Relaxed surfaces of LaErO3 (Pnma)

Miller indices refer to the conventional cell with roughly a = 6.1 Å, b = 8.4 Å, c = 5.8 Å. A slab's termination, or an adsorbate's site, needn't be the most stable one. Unless it was free, the lattice is the bulk crystal's, which may come from another functional.

A (121) slab (16 Er, 16 La and 48 O atoms), relaxed in r2SCAN:
80
Lattice="8.4086 0 0 -0.2773 11.906 0 0 0 27.1297" pbc="T T F"
O 7.484 10.198 8.04
O 4.126 2.111 8.198
O 4.191 8.073 8.271
O 8.229 3.737 8.372
O 2.164 5.502 8.442
La 2.171 3.167 8.923
La 6.155 3.141 9.094
Er 0.138 5.78 9.128
Er -0.215 11.824 9.115
Er 4.354 0.216 9.184
Er 4.081 6.115 9.177
La 6.306 8.789 9.156
O 2.014 11.318 9.191
La 2.342 8.993 9.315
O 6.489 0.807 9.483
O 6.304 5.856 9.482
O 0.273 7.904 9.898
O 4.627 10.17 10.226
O 3.876 4.178 10.294
O 0.951 1.72 10.432
O 3.44 7.219 10.865
O 7.934 10.844 10.98
O 4.068 1.036 11.134
O 0.472 4.989 11.061
O 6.443 3.123 11.453
O 6.31 8.115 11.83
La 2.01 0.052 11.886
La 6.369 0.209 11.93
O 2.095 9.588 11.926
Er -0.041 8.869 11.966
Er 0.191 3.013 12.065
Er 4.32 3.031 12.129
La 6.592 5.756 12.055
Er 4.279 8.945 12.068
La 2.35 5.817 12.399
O 2.248 3.25 12.867
O 8.151 1.17 13.183
O 4.646 5.023 13.173
O 0.577 7.156 13.229
O 4.951 10.595 13.366
O 7.801 4.361 13.764
O 4.878 1.88 13.947
O 3.766 7.8 13.9
O 8.105 9.932 13.957
O 2.095 11.706 14.262
La 1.992 9.139 14.731
Er 0.3 0.019 15.001
Er 4.43 0.036 15.064
Er 0.064 6.011 15.062
La 6.159 9.2 15.075
La 6.66 2.84 15.2
La 2.61 2.998 15.244
O 2.247 5.368 15.203
Er 4.384 6.087 15.164
O 6.442 6.841 15.3
O 6.309 11.833 15.677
O 0.552 2.014 15.995
O 3.87 9.967 16.068
O 4.818 4.112 16.15
O 0.903 7.736 16.264
O 3.669 1.33 16.697
O 0.467 10.778 16.835
O 8.124 4.786 16.904
O 4.07 7.052 17.232
O 6.54 2.243 17.647
O 6.448 9.1 17.648
La 2.001 5.963 17.814
Er 0.267 2.834 17.946
O 2.329 3.637 17.939
Er 4.558 3.132 18.015
La 6.446 6.167 17.974
Er 0.262 8.841 17.953
Er 4.205 9.176 18.001
La 6.597 11.815 18.036
La 2.172 11.789 18.207
O 2.178 9.454 18.688
O 4.523 11.219 18.758
O 0.494 0.939 18.932
O 0.152 6.883 18.859
O 5.268 4.758 19.09

A (100) slab (8 Er, 8 La and 24 O atoms), relaxed in r2SCAN:
40
Lattice="5.8469 0 0 0 8.4336 0 0 0 27.0614" pbc="T T F"
O 0.841 4.361 8.207
O 0.841 8.29 8.207
O 3.609 6.325 8.652
La 0.128 2.108 8.855
Er 2.819 4.326 9.08
La 0.001 6.325 9.146
Er 2.819 8.324 9.08
O 2.405 2.108 9.222
O 4.642 0.588 10.22
O 4.642 3.629 10.22
O 1.898 4.752 10.912
O 1.898 7.898 10.912
O 5.147 6.325 11.647
La 3.12 2.108 11.687
Er 0.028 4.247 11.986
Er 0.028 8.403 11.986
O 0.749 2.108 12.207
La 2.885 6.325 12.412
O 4.138 0.556 13.236
O 4.138 3.661 13.236
O 1.214 4.773 13.825
O 1.214 7.878 13.825
La 5.808 2.108 14.649
O 3.673 6.325 14.854
Er 2.952 0.03 15.076
Er 2.952 4.187 15.076
O 2.224 2.108 15.414
La 0.197 6.325 15.374
O 4.822 0.536 16.15
O 4.822 3.681 16.15
O 1.719 4.805 16.841
O 1.719 7.846 16.841
O 5.328 6.325 17.839
La 2.924 2.108 17.915
Er 5.742 0.109 17.982
Er 5.742 4.107 17.982
La 3.051 6.325 18.206
O 0.686 2.108 18.41
O 3.765 0.144 18.855
O 3.765 4.073 18.855

A (001) slab (8 Er, 8 La and 24 O atoms), relaxed in r2SCAN:
40
Lattice="6.043 0 0 0 8.4336 0 0 0 26.6702" pbc="T T F"
O 5.177 0.172 8.184
O 5.177 4.044 8.184
O 3.387 6.325 8.532
La 5.831 6.325 8.785
La 0.152 2.108 8.885
Er 3.171 4.246 9.034
Er 3.171 8.404 9.034
O 2.579 2.108 9.176
O 1.219 4.809 10.109
O 1.219 7.841 10.109
O 4.018 4.559 10.929
O 4.018 8.092 10.929
O 5.683 2.108 11.124
La 2.622 6.325 11.736
Er 6.006 4.23 11.861
Er 6.006 8.42 11.861
La 3.305 2.108 12.021
O 0.239 6.325 12.594
O 1.737 0.633 13.049
O 1.737 3.584 13.049
O 4.758 0.633 13.621
O 4.758 3.584 13.621
O 3.26 6.325 14.076
La 0.283 2.108 14.649
Er 2.985 4.23 14.81
Er 2.985 8.42 14.81
La 5.644 6.325 14.934
O 2.661 2.108 15.546
O 0.996 4.559 15.742
O 0.996 8.092 15.742
O 4.24 4.809 16.561
O 4.24 7.841 16.561
O 5.6 2.108 17.494
Er 0.149 4.246 17.637
Er 0.149 8.404 17.637
La 3.174 2.108 17.785
La 2.81 6.325 17.885
O 0.366 6.325 18.138
O 2.156 0.172 18.486
O 2.156 4.044 18.486

A (302) slab (28 Er, 28 La and 84 O atoms), relaxed in r2SCAN:
140
Lattice="8.4336 0 0 0 21.3013 0 0 0 27.3454" pbc="T T F"
O 1.33 6.496 7.796
Er 8.416 4.869 7.994
O 7.669 2.859 8.114
O 0.811 13.011 8.437
La 2.053 15.179 8.422
O 3.935 12.597 8.484
O 6.574 5.555 8.598
La 6.102 11.318 8.598
O 6.156 0.217 8.721
Er 8.268 0.916 8.783
O 2.066 17.494 8.784
Er 4.042 0.505 8.892
O 2.037 1.377 8.896
O 4.754 9.608 9.031
O 7.672 9.726 9.062
La 2.175 11.307 9.068
O 4.231 15.67 9.33
La 6.359 7.697 9.373
O 8.36 15.709 9.461
Er 4.088 17.8 9.627
Er 0.044 17.853 9.576
La 2.332 6.776 9.656
O 0.173 20.098 9.768
La 6.114 3.429 9.913
O 3.811 20.016 9.885
O 0.716 4.803 9.99
O 3.756 4.64 10.089
O 6.283 18.083 10.107
O 6.348 12.917 10.272
Er 8.406 13.689 10.349
O 2.105 9.147 10.398
Er 4.278 13.732 10.355
O 4.459 1.699 10.575
La 2.177 2.984 10.638
O 2.138 14.338 10.634
O 7.814 1.622 10.704
La 6.375 20.394 10.881
O 4.767 7.451 11.132
Er 0.058 9.6 11.134
O 7.812 7.5 11.192
Er 4.143 9.564 11.205
O 0.638 11.73 11.172
O 3.666 11.725 11.236
La 1.898 20.112 11.383
O 3.671 17.651 11.693
O 0.51 17.797 11.664
O 6.306 10.016 11.796
La 6.34 16.233 11.82
O 6.346 4.706 11.867
Er 0.006 5.527 11.981
Er 4.237 5.495 12.06
O 2.084 0.966 12.219
O 2.124 6.253 12.2
La 2.046 15.99 12.345
O 4.814 14.529 12.353
O 7.939 14.614 12.352
La 6.296 12.196 12.686
Er 4.218 1.38 12.816
Er 8.385 1.434 12.811
O 7.945 20.543 12.771
O 0.546 3.562 12.9
O 4.86 20.556 12.868
O 3.711 3.527 12.971
La 2.111 11.806 13.038
La 6.329 8.031 13.349
O 0.594 9.529 13.306
O 3.682 9.487 13.365
O 6.306 1.793 13.518
O 6.319 17.786 13.552
Er 4.197 18.576 13.628
Er 8.414 18.555 13.717
O 2.089 14.037 13.827
O 2.103 19.345 13.793
O 4.811 6.3 14.04
O 7.899 6.343 13.98
La 2.112 7.798 13.996
La 6.328 4.024 14.307
O 4.763 12.268 14.446
O 7.927 12.303 14.375
Er 0.001 14.45 14.529
Er 4.168 14.396 14.534
O 0.643 16.575 14.478
O 3.728 16.588 14.574
La 2.08 3.633 14.66
O 3.722 1.216 14.994
O 0.598 1.3 14.992
La 6.263 21.141 15
O 6.341 9.577 15.145
O 6.3 14.864 15.127
Er 0.02 10.335 15.285
Er 4.223 10.303 15.364
O 2.089 5.814 15.549
O 2.129 11.124 15.479
La 2.124 20.898 15.526
O 4.727 19.334 15.681
O 7.888 19.48 15.652
La 6.115 17.019 15.962
O 7.883 4.105 16.109
Er 8.359 6.266 16.141
O 4.855 4.1 16.173
Er 4.275 6.23 16.211
O 3.595 8.33 16.153
O 0.55 8.379 16.214
La 2.158 16.737 16.465
O 3.597 14.208 16.641
O 6.355 1.492 16.711
La 6.394 12.846 16.707
O 0.243 14.131 16.77
O 6.322 6.683 16.948
Er 0.061 2.097 16.991
Er 4.189 2.141 16.997
O 2.131 2.913 17.073
O 2.066 19.048 17.239
O 7.973 11.19 17.257
O 4.932 11.027 17.356
La 1.897 12.401 17.432
O 8.028 17.115 17.461
O 4.39 17.033 17.577
La 6.549 9.054 17.689
Er 8.305 19.331 17.719
Er 4.261 19.278 17.769
O 4.143 0.121 17.884
O 0.015 0.16 18.015
La 2.142 8.133 17.972
La 6.391 4.523 18.277
O 3.455 6.104 18.283
O 0.537 6.221 18.315
O 6.254 14.453 18.449
Er 8.258 15.325 18.453
Er 4.052 14.914 18.562
O 1.939 15.613 18.625
O 6.282 19.637 18.562
La 1.885 4.512 18.748
O 2.357 10.275 18.747
La 6.27 0.651 18.923
O 5.028 2.819 18.909
O 8.152 3.233 18.861
O 3.452 12.971 19.231
Er 4.199 10.961 19.351
O 5.546 9.334 19.55

A (131) slab (20 Er, 20 La and 60 O atoms), relaxed in r2SCAN with the first 39 atoms held:
100
Lattice="8.4086 0 0 3.7883 15.167 0 0 0 28.4667" pbc="T T F"
O 6.16 11.226 11.947
O 6.437 1.278 12.191
O 8.947 3.259 12.204
La 5.825 13.565 12.25
La 10.15 13.669 12.18
O 4.604 8.477 12.448
O 3.465 5.618 12.493
Er 4.343 1.197 12.914
Er 8.547 1.197 12.914
O 9.009 11.943 13.335
O 7.87 9.084 13.38
O 2.249 1.116 13.637
La 2.324 3.892 13.647
La 6.649 3.996 13.578
O 11.935 14.302 13.624
O 6.314 6.335 13.881
O 3.796 11.077 13.914
Er 4.204 7.034 14.082
Er 8.409 7.034 14.082
O 4.612 2.992 14.25
O 2.094 7.734 14.283
La 6.084 10.176 14.517
O 6.16 12.953 14.527
O 8.67 14.933 14.54
La 10.168 10.072 14.586
O 7.808 2.125 14.83
O 8.947 4.985 14.784
Er 4.066 12.872 15.25
Er 8.27 12.872 15.25
O 3.804 5.591 15.717
O 4.944 8.451 15.671
La 2.584 0.504 15.914
La 6.667 0.4 15.984
O 7.87 10.81 15.961
O 10.38 12.791 15.974
O 2.249 2.842 16.217
O 8.139 7.584 16.251
Er 4.343 3.542 16.419
Er 8.547 3.542 16.419
O 3.522 12.365 8.034
O 4.016 0.989 8.871
La 10.698 10.984 9.074
La 6.166 10.994 9.195
O 8.174 2.679 9.352
Er 3.908 13.94 9.415
O 6.054 13.297 9.491
Er 8.08 14.122 9.494
O 4.273 9.972 9.697
La 2.131 1.99 9.842
O 10.248 14.625 9.754
O 2.173 4.416 9.853
O 8.634 11.915 9.882
La 6.143 1.826 9.957
O 4.345 6.805 10.107
O 7.35 9.233 10.136
Er 8.52 4.496 10.555
Er 4.157 4.753 10.671
O 3.469 12.51 10.938
O 0.894 0.234 10.976
O 6.338 4.574 11.011
La 6.327 7.445 11.215
O 3.917 2.629 11.268
La 2.438 7.487 11.251
O 10.375 9.814 11.436
O 7.885 14.548 11.56
O 8.696 6.486 11.664
Er 8.282 10.5 11.732
Er 4.047 10.504 11.852
O 6.451 4.297 16.408
O 4.324 14.628 16.548
O 4.713 11.324 16.645
O 10.527 9.593 16.921
O 4.766 1.453 17.044
La 6.188 6.506 17.02
La 1.957 6.718 16.97
O 7.525 13.81 17.155
Er 4.285 9.342 17.447
O 7.882 1.885 17.788
Er 8.399 9.366 17.824
O 9.276 4.903 17.965
O 4.054 7.301 18.225
La 6.362 12 18.234
La 10.573 12.257 18.239
O 6.261 9.571 18.274
O 4.169 4.3 18.476
O 10.276 14.572 18.483
Er 4.086 15.068 18.622
Er 4.444 0.252 18.758
O 2.277 0.729 18.751
O 9.153 7.592 18.861
O 8.633 11.296 18.862
O 4.331 12.964 19.11
La 6.479 3.131 19.244
La 2.287 3.065 19.472
O 6.483 5.659 19.465
Er 4.287 5.934 19.768
Er 8.749 5.73 19.876
O 4.687 1.926 20.027
O 8.513 3.518 20.284
O 2.423 5.28 20.499

A (112) slab (20 Er, 20 La and 60 O atoms), relaxed in r2SCAN with the first 32 atoms held:
100
Lattice="10.3751 0 0 -3.3357 11.4325 0 0 0 27.6606" pbc="T T F"
O 6.711 2.831 11.768
O 1.615 11.399 11.759
O 1.902 0.448 11.943
O 6.713 6.072 11.998
La 0.219 9.309 12.057
O 0.621 6.968 12.237
La 1.541 3.178 12.304
O 7.994 0.231 12.844
Er 8.615 2.375 12.884
O -1.138 4.518 12.923
Er 6.947 8.091 12.884
La 5.314 1.571 13.463
O 2.898 9.214 13.53
La 3.301 6.873 13.71
O 4.953 4.301 13.824
O 7.182 10.11 13.769
O 0.144 1.919 13.999
O 1.904 4.783 14.009
Er 1.668 0.264 14.14
Er 0 5.98 14.14
O -1.904 7.178 14.271
O -0.144 10.042 14.28
O 3.193 1.851 14.51
O 5.422 7.66 14.455
La 7.074 5.088 14.57
O 7.477 2.747 14.749
La 5.061 10.39 14.816
O 5.717 0.297 15.435
Er 3.428 3.87 15.396
O 1.138 7.443 15.357
Er 1.76 9.586 15.396
La -1.541 8.783 15.975
O 4.139 9.288 7.79
O 8.743 1.661 8.023
Er 7.133 5.219 8.085
Er 5.432 10.953 8.105
O 3.091 6.216 8.638
La 2.088 10.136 8.599
O 7.072 7.12 8.741
O 5.002 1.002 8.786
O 1.902 2.057 8.918
La 3.235 3.979 8.994
O 7.089 10.308 9.13
Er -0.117 2.815 9.156
O 8.542 4.305 9.195
O 5.628 4.375 9.186
Er -1.734 8.742 9.227
O -0.269 7.166 9.402
La 6.886 2.059 9.617
La 4.763 7.646 9.578
O -0.117 10.173 9.553
O 4.153 11.199 9.774
Er 3.28 0.841 10.217
O 1.083 4.45 10.225
Er 1.65 6.624 10.26
O 2.472 8.726 10.371
O 9.774 1.99 11.001
O 3.687 2.92 11.116
La -1.476 5.845 11.059
O -1.964 8.608 11.3
O 3.656 6.067 11.371
La 6.792 11.04 11.38
O 5.369 8.988 11.491
Er 5.216 4.55 11.69
Er 3.503 10.206 11.726
O -1.007 4.873 15.813
La -0.343 2.651 16.248
O 3.752 5.888 16.257
O -1.924 11.329 16.293
O 8.715 0.576 16.44
O 3.686 9.124 16.423
Er 6.824 1.748 16.644
Er 5.26 7.501 16.595
O 4.981 2.994 16.738
O 1.975 2.983 16.832
O 6.777 5.927 16.756
La 3.525 0.906 16.992
O 6.774 9.071 17.217
O 0.464 9.921 17.168
O 7.843 3.246 17.94
Er 8.783 5.366 17.923
La 2.111 6.387 18.029
O -1.091 7.556 18.103
Er -2.913 11.208 18.329
La 5.445 4.701 18.408
O 0.423 4.83 18.532
O 6.422 0.698 18.59
O -0.152 1.88 18.7
O 4.774 7.413 18.706
La 3.682 9.8 18.664
O 2.411 0.96 18.892
Er 1.721 3.082 18.922
Er -0.049 9.155 19.039
O 3.254 4.615 19.106
La 6.996 7.956 19.414
O 1.906 8.386 19.357
O 5.543 10.899 19.539
La 8.218 1.659 19.636
O 7.29 5.699 19.553
O -1.993 9.75 19.7

A (131) slab (20 Er, 20 La and 60 O atoms), relaxed in r2SCAN with the first 40 atoms held:
100
Lattice="8.4086 0 0 3.7883 15.167 0 0 0 28.1925" pbc="T T F"
O 9.009 11.943 11.913
O 7.87 9.084 11.959
O 2.249 1.116 12.216
La 2.324 3.892 12.226
La 6.649 3.996 12.157
O 11.935 14.302 12.203
O 6.314 6.335 12.46
O 3.796 11.077 12.493
Er 4.204 7.034 12.661
Er 8.409 7.034 12.661
O 4.612 2.992 12.829
O 2.094 7.734 12.862
La 6.084 10.176 13.096
O 6.16 12.953 13.106
O 8.67 14.933 13.119
La 10.168 10.072 13.165
O 7.808 2.125 13.408
O 8.947 4.985 13.363
Er 4.066 12.872 13.829
Er 8.27 12.872 13.829
O 4.944 8.451 14.25
O 3.804 5.591 14.295
La 2.584 0.504 14.493
O 7.87 10.81 14.539
La 6.667 0.4 14.563
O 10.38 12.791 14.552
O 2.249 2.842 14.796
O 8.139 7.584 14.83
Er 4.343 3.542 14.997
Er 8.547 3.542 14.997
O 6.437 4.241 15.199
O 4.335 14.666 15.165
La 2.019 6.684 15.432
O 10.503 9.46 15.442
La 6.102 6.58 15.502
O 4.604 11.441 15.456
O 4.882 1.493 15.699
O 7.531 13.8 15.745
Er 4.204 9.379 16.166
Er 8.409 9.379 16.166
O 8.184 2.803 7.889
La 1.884 1.948 8.497
O 2.134 4.374 8.481
O 4.256 6.828 8.668
La 6.307 2.029 8.764
O 7.566 8.915 8.933
Er 8.544 4.616 9.178
Er 4.1 4.781 9.208
O 4.042 2.475 9.49
O 6.312 4.376 9.547
O 0.909 0.417 9.63
La 6.305 7.458 9.83
O 3.606 12.647 9.824
La 2.367 7.597 9.896
O 10.385 9.818 10.219
O 7.937 14.501 10.174
Er 8.192 10.372 10.314
O 8.694 6.407 10.406
Er 4.01 10.671 10.422
O 6.163 11.191 10.618
O 8.916 3.244 10.734
O 6.473 1.285 10.806
La 5.797 13.566 10.794
La 10.195 13.597 10.846
O 4.515 8.5 10.985
O 3.478 5.552 11.079
Er 4.33 1.084 11.496
Er 8.578 1.163 11.596
O 7.898 1.919 16.364
O 9.336 4.97 16.454
O 3.932 7.264 16.73
O 6.317 9.228 16.812
La 10.625 12.221 16.844
La 6.456 12.153 17.042
O 10.344 14.58 16.981
O 4.115 4.273 17.118
Er 0.263 0.022 17.206
O 2.291 0.778 17.199
Er 4.446 0.011 17.506
O 8.732 10.969 17.616
La 6.328 3.094 17.729
O 8.974 7.807 17.652
La 2.391 2.929 17.962
O 6.459 5.938 18.05
O 3.483 10.325 18.005
O 4.293 13.134 18.042
Er 8.681 5.633 18.358
Er 4.234 6.127 18.488
O 4.612 1.906 18.622
O 7.822 13.365 18.614
O 8.551 3.506 18.757
La 6.575 8.677 19.098
O 2.212 6.039 19.169
La 10.499 8.675 19.261
O 6.214 11.011 19.413
Er 4.132 11.637 19.517
O 4.466 7.938 19.648
Er 8.447 11.546 19.698
O 10.533 11.53 20.108
O 8.507 9.348 20.174

A (101) slab (12 Er, 12 La and 36 O atoms), relaxed in r2SCAN with the first 26 atoms held:
60
Lattice="8.4086 0 0 0 8.4336 0 0 0 28.2608" pbc="T T F"
La 2.036 6.325 11.886
O 4.882 0.556 12.022
O 4.882 3.661 12.022
O 8.147 4.773 12.037
O 8.147 7.878 12.037
La 2.584 2.108 12.173
La 6.667 2.108 12.298
O 0.547 2.108 13.382
O 2.371 4.773 13.661
O 2.371 7.878 13.661
O 5.221 6.325 13.837
Er 0.277 0 14.13
Er 4.482 0 14.13
Er 0.277 4.217 14.13
Er 4.482 4.217 14.13
O 3.742 2.108 14.424
O 6.592 0.556 14.6
O 6.592 3.661 14.6
O 0.008 6.325 14.879
La 2.296 6.325 15.963
La 6.379 6.325 16.088
O 0.816 0.556 16.224
O 0.816 3.661 16.224
O 4.081 4.773 16.239
O 4.081 7.878 16.239
La 6.927 2.108 16.375
O 0.407 0.728 7.893
O 0.407 3.489 7.893
La 2.079 2.108 8.266
La 6.887 2.108 8.262
O 4.502 2.108 8.927
O 6.442 4.345 9.476
O 6.442 8.305 9.476
Er 0.17 4.334 9.867
O 0.872 6.325 9.908
Er 0.17 8.316 9.867
Er 4.426 0.018 10.004
Er 4.426 4.199 10.004
O 2.302 0.595 10.324
O 2.302 3.622 10.324
O 7.992 2.108 10.357
O 4.185 6.325 10.594
La 6.448 6.325 11.784
La 2.515 2.108 16.476
O 4.779 2.108 17.667
O 6.662 4.811 17.937
O 0.971 6.325 17.904
O 6.662 7.839 17.937
Er 4.537 4.234 18.257
Er 4.537 8.416 18.257
Er 0.385 0.118 18.394
O 8.091 2.108 18.353
Er 0.385 4.099 18.394
O 2.521 0.129 18.784
O 2.521 4.088 18.784
O 4.461 6.325 19.334
La 2.076 6.325 19.998
La 6.884 6.325 19.995
O 0.147 4.945 20.368
O 0.147 7.706 20.368
